Relaxed surfaces of MgV2O5 (Cmcm)

Miller indices refer to the conventional cell with roughly a = 3.7 Å, b = 10.2 Å, c = 11.2 Å. A slab's termination, or an adsorbate's site, needn't be the most stable one. Unless it was free, the lattice is the bulk crystal's, which may come from another functional.

A (110) slab (8 Mg, 40 O and 16 V atoms), relaxed in r2SCAN+U:
64
Lattice="5.3201 0 0 0 11.0194 0 0 0 26.9967" pbc="T T F"
O 2.577 8.283 6.045
O 2.155 4.74 6.246
O 2.053 0.783 6.377
V 1.795 6.496 6.483
V 1.781 9.876 6.539
Mg 1.004 2.617 6.773
O 0.236 6.907 6.792
O 0.223 9.659 6.988
O 4.789 1.402 7.079
O 4.885 4.058 7.158
Mg 4.171 8.254 7.435
V 3.338 1.046 7.73
V 3.411 4.469 7.714
O 3.025 6.443 7.918
O 2.994 10.122 7.955
O 2.463 2.795 8.102
O 4.069 8.269 9.499
O 3.443 0.856 9.713
O 3.487 4.688 9.68
V 3.107 6.601 9.869
V 3.109 9.95 9.885
Mg 2.305 2.776 10.124
O 1.617 6.919 10.427
O 1.64 9.624 10.491
O 0.851 1.427 10.593
O 0.878 4.132 10.656
Mg 0.191 8.278 10.935
V 4.7 1.083 11.186
V 4.705 4.462 11.202
O 4.369 10.168 11.348
O 4.341 6.389 11.361
O 3.756 2.774 11.538
O 0.024 8.283 12.96
O 4.76 0.878 13.137
O 4.732 4.659 13.15
V 4.4 6.593 13.313
V 4.395 9.971 13.295
Mg 3.591 2.77 13.563
O 2.903 9.642 13.841
O 2.93 6.938 13.906
O 2.14 4.114 14.004
O 2.164 1.41 14.069
Mg 1.475 8.287 14.374
V 0.674 1.091 14.628
V 0.673 4.44 14.612
O 0.336 6.366 14.788
O 0.295 10.196 14.816
O 5.033 2.759 14.997
O 1.321 8.305 16.398
O 0.791 4.611 16.542
O 0.757 0.93 16.577
V 0.447 6.554 16.771
V 0.371 9.978 16.783
Mg 4.933 2.744 17.063
O 4.216 9.568 17.336
O 4.32 6.912 17.431
O 3.56 4.155 17.499
O 3.545 1.401 17.703
Mg 2.784 8.127 17.723
V 1.987 0.987 18.013
V 2.004 4.365 17.956
O 1.732 6.289 18.122
O 1.622 10.252 18.255
O 1.203 2.771 18.451

A (110) slab with H added as an adsorbate (1 H, 8 Mg, 40 O and 16 V atoms, net moment 1 μB), relaxed in r2SCAN+U with the first 19 atoms held:
65
Lattice="5.3201 0 0 0 11.0194 0 0 0 26.9967" pbc="T T F"
O 2.577 8.283 6.045
O 2.155 4.74 6.246
O 2.053 0.783 6.377
V 1.795 6.496 6.483
V 1.781 9.876 6.539
Mg 1.004 2.617 6.773
O 0.236 6.907 6.792
O 0.223 9.659 6.988
O 4.789 1.402 7.079
O 4.885 4.058 7.158
Mg 4.171 8.254 7.435
V 3.338 1.046 7.73
V 3.411 4.469 7.714
O 3.025 6.443 7.918
O 2.994 10.122 7.955
O 2.463 2.795 8.102
O 4.069 8.269 9.499
O 3.443 0.856 9.713
O 3.487 4.688 9.68
V 3.107 6.601 9.87
V 3.11 9.949 9.885
Mg 2.304 2.78 10.123
O 1.616 6.919 10.426
O 1.643 9.623 10.495
O 0.85 1.431 10.587
O 0.879 4.136 10.66
Mg 0.191 8.279 10.939
V 4.7 1.083 11.18
V 4.706 4.465 11.205
O 4.377 10.164 11.342
O 4.336 6.391 11.37
O 3.757 2.778 11.532
O 0.036 8.282 12.97
O 4.74 0.878 13.126
O 4.739 4.659 13.153
V 4.42 6.589 13.325
V 4.393 9.97 13.288
Mg 3.57 2.759 13.549
O 2.899 9.638 13.829
O 2.96 6.933 13.945
O 2.132 1.408 14.023
O 2.143 4.107 14.038
Mg 1.489 8.279 14.386
V 0.653 1.101 14.616
V 0.664 4.415 14.628
O 0.366 6.35 14.799
O 0.281 10.219 14.807
O 4.987 2.747 14.99
O 1.334 8.388 16.4
O 0.787 0.957 16.573
O 0.746 4.492 16.564
V 0.496 6.538 16.775
V 0.401 10.018 16.763
Mg 4.897 2.788 17.07
O 4.244 9.662 17.345
O 4.16 6.979 17.556
O 3.523 1.443 17.651
O 3.575 4.218 17.703
Mg 2.767 8.396 17.743
H 3.754 6.121 17.782
V 1.992 0.994 18.017
V 1.933 4.304 17.999
O 1.689 6.187 18.163
O 1.668 10.241 18.261
O 1.176 2.721 18.519

A (110) slab with H added as an adsorbate (1 H, 8 Mg, 40 O and 16 V atoms, net moment 1 μB), relaxed in r2SCAN+U with the first 19 atoms held:
65
Lattice="5.3201 0 0 0 11.0194 0 0 0 26.9967" pbc="T T F"
O 2.577 8.283 6.045
O 2.155 4.74 6.246
O 2.053 0.783 6.377
V 1.795 6.496 6.483
V 1.781 9.876 6.539
Mg 1.004 2.617 6.773
O 0.236 6.907 6.792
O 0.223 9.659 6.988
O 4.789 1.402 7.079
O 4.885 4.058 7.158
Mg 4.171 8.254 7.435
V 3.338 1.046 7.73
V 3.411 4.469 7.714
O 3.025 6.443 7.918
O 2.994 10.122 7.955
O 2.463 2.795 8.102
O 4.069 8.269 9.499
O 3.443 0.856 9.713
O 3.487 4.688 9.68
V 3.11 6.602 9.867
V 3.107 9.949 9.887
Mg 2.304 2.77 10.123
O 1.623 6.922 10.433
O 1.635 9.626 10.487
O 0.851 1.421 10.607
O 0.878 4.127 10.644
Mg 0.19 8.277 10.939
V 4.697 1.078 11.194
V 4.707 4.461 11.193
O 4.354 6.394 11.349
O 4.358 10.164 11.363
O 3.756 2.77 11.533
O 0.041 8.286 12.97
O 4.756 0.874 13.148
O 4.72 4.664 13.131
V 4.403 6.593 13.299
V 4.415 9.97 13.315
Mg 3.562 2.775 13.548
O 2.928 6.932 13.883
O 2.935 9.638 13.891
O 2.118 4.119 13.963
O 2.149 1.421 14.102
Mg 1.492 8.273 14.388
V 0.651 1.119 14.65
V 0.657 4.433 14.595
O 0.328 6.349 14.774
O 0.327 10.207 14.841
O 4.984 2.785 14.977
O 1.347 8.21 16.408
O 0.809 4.585 16.53
O 0.684 1.065 16.595
V 0.455 6.52 16.752
V 0.437 9.969 16.793
Mg 4.864 2.746 17.063
O 4.315 6.854 17.389
O 3.529 4.136 17.536
O 4.06 9.545 17.493
Mg 2.784 7.966 17.729
H 3.672 10.4 17.745
O 3.489 1.364 17.762
V 1.867 1.081 18.039
V 1.972 4.363 17.99
O 1.699 6.256 18.167
O 1.544 10.372 18.32
O 1.127 2.82 18.532

A (110) slab with H added as an adsorbate (1 H, 8 Mg, 40 O and 16 V atoms, net moment 1 μB), relaxed in r2SCAN+U with the first 19 atoms held:
65
Lattice="5.3201 0 0 0 11.0194 0 0 0 26.9967" pbc="T T F"
O 2.577 8.283 6.045
O 2.155 4.74 6.246
O 2.053 0.783 6.377
V 1.795 6.496 6.483
V 1.781 9.876 6.539
Mg 1.004 2.617 6.773
O 0.236 6.907 6.792
O 0.223 9.659 6.988
O 4.789 1.402 7.079
O 4.885 4.058 7.158
Mg 4.171 8.254 7.435
V 3.338 1.046 7.73
V 3.411 4.469 7.714
O 3.025 6.443 7.918
O 2.994 10.122 7.955
O 2.463 2.795 8.102
O 4.069 8.269 9.499
O 3.443 0.856 9.713
O 3.487 4.688 9.68
V 3.109 6.6 9.867
V 3.11 9.951 9.886
Mg 2.302 2.774 10.125
O 1.619 6.919 10.424
O 1.642 9.626 10.493
O 0.847 1.43 10.599
O 0.877 4.129 10.664
Mg 0.194 8.276 10.929
V 4.696 1.087 11.194
V 4.703 4.458 11.204
O 4.348 6.384 11.352
O 4.369 10.174 11.35
O 3.746 2.775 11.546
O 0.024 8.279 12.948
O 4.762 0.888 13.145
O 4.722 4.658 13.153
V 4.391 6.593 13.3
V 4.411 9.975 13.294
Mg 3.579 2.782 13.577
O 2.903 6.929 13.853
O 2.928 9.641 13.862
O 2.122 4.124 14.046
O 2.168 1.426 14.126
Mg 1.482 8.284 14.349
V 0.647 4.451 14.635
V 0.666 1.1 14.651
O 0.302 6.373 14.794
O 0.333 10.192 14.789
O 5.014 2.767 15.022
O 1.327 8.288 16.363
O 0.689 0.907 16.594
O 0.722 4.643 16.571
V 0.393 6.595 16.775
V 0.422 9.973 16.755
Mg 4.892 2.766 17.088
O 3.447 4.109 17.429
O 4.259 7.008 17.402
O 4.231 9.703 17.369
Mg 2.749 8.287 17.745
H 3.986 0.426 17.798
O 3.67 1.341 17.952
V 1.946 4.443 17.98
V 1.827 1.079 18.143
O 1.656 6.327 18.162
O 1.648 10.198 18.19
O 1.114 2.854 18.522

A (110) slab with H added as an adsorbate (1 H, 8 Mg, 40 O and 16 V atoms, net moment 1 μB), relaxed in r2SCAN+U with the first 19 atoms held:
65
Lattice="5.3201 0 0 0 11.0194 0 0 0 26.9967" pbc="T T F"
O 2.577 8.283 6.045
O 2.155 4.74 6.246
O 2.053 0.783 6.377
V 1.795 6.496 6.483
V 1.781 9.876 6.539
Mg 1.004 2.617 6.773
O 0.236 6.907 6.792
O 0.223 9.659 6.988
O 4.789 1.402 7.079
O 4.885 4.058 7.158
Mg 4.171 8.254 7.435
V 3.338 1.046 7.73
V 3.411 4.469 7.714
O 3.025 6.443 7.918
O 2.994 10.122 7.955
O 2.463 2.795 8.102
O 4.069 8.269 9.499
O 3.443 0.856 9.713
O 3.487 4.688 9.68
V 3.108 6.599 9.867
V 3.111 9.95 9.885
Mg 2.303 2.776 10.126
O 1.618 6.918 10.425
O 1.643 9.625 10.492
O 0.846 1.431 10.604
O 0.878 4.132 10.655
Mg 0.194 8.279 10.927
V 4.694 1.087 11.192
V 4.707 4.459 11.206
O 4.374 10.172 11.344
O 4.341 6.382 11.358
O 3.748 2.78 11.547
O 0.026 8.279 12.946
O 4.736 0.883 13.144
O 4.757 4.658 13.155
V 4.411 6.589 13.305
V 4.396 9.968 13.289
Mg 3.586 2.763 13.58
O 2.903 9.638 13.83
O 2.937 6.93 13.894
O 2.135 1.414 14.052
O 2.171 4.116 14.11
Mg 1.483 8.285 14.351
V 0.655 1.089 14.631
V 0.674 4.442 14.647
O 0.348 6.376 14.785
O 0.296 10.184 14.8
O 5.028 2.77 15.019
O 1.337 8.292 16.37
O 0.719 0.895 16.567
O 0.709 4.642 16.579
V 0.452 6.58 16.752
V 0.381 9.965 16.772
Mg 4.914 2.759 17.098
O 4.27 6.842 17.391
O 4.241 9.54 17.367
O 3.456 1.451 17.475
Mg 2.769 8.186 17.739
H 4.016 5.101 17.82
O 3.7 4.185 17.95
V 1.964 1.006 17.98
V 1.849 4.418 18.121
O 1.692 6.356 18.163
O 1.637 10.224 18.217
O 1.139 2.679 18.476
